Relaxed structures: Zn2GeTe4

In Zn2GeTe4, every Zn atom was replaced by Mg or Hg. Each began in the structure of Zn2GeTe4, and the atoms and the lattice relaxed within its symmetry.

Zn2GeTe4 (I-42m), relaxed in r2SCAN+D3(BJ)-ATM (our DFT code):
{"group": "I-42m", "cell": {"a": 6.068, "c": 11.547}, "sites": [["Ge", "2a", 0, 0, 0], ["Te", "8i", 0.2406, 0.2406, 0.6175], ["Zn", "4d", 0, 0.5, 0.25]]}

Zn2GeTe4 (I-42m), relaxed in rev-vdW-DF2 (CP2K):
{"group": "I-42m", "cell": {"a": 6.108, "c": 11.805}, "sites": [["Ge", "2a", 0, 0, 0], ["Te", "8i", 0.2343, 0.2343, 0.6162], ["Zn", "4d", 0, 0.5, 0.25]]}

Hg2GeTe4 (I-42m), relaxed in r2SCAN+D3(BJ)-ATM (our DFT code):
{"group": "I-42m", "cell": {"a": 6.43, "c": 11.635}, "sites": [["Ge", "2a", 0, 0, 0], ["Hg", "4d", 0, 0.5, 0.25], ["Te", "8i", 0.2473, 0.2473, 0.605]]}

Hg2GeTe4 (I-42m), relaxed in rev-vdW-DF2 (CP2K):
{"group": "I-42m", "cell": {"a": 6.483, "c": 11.855}, "sites": [["Ge", "2a", 0, 0, 0], ["Hg", "4d", 0, 0.5, 0.25], ["Te", "8i", 0.241, 0.241, 0.6027]]}
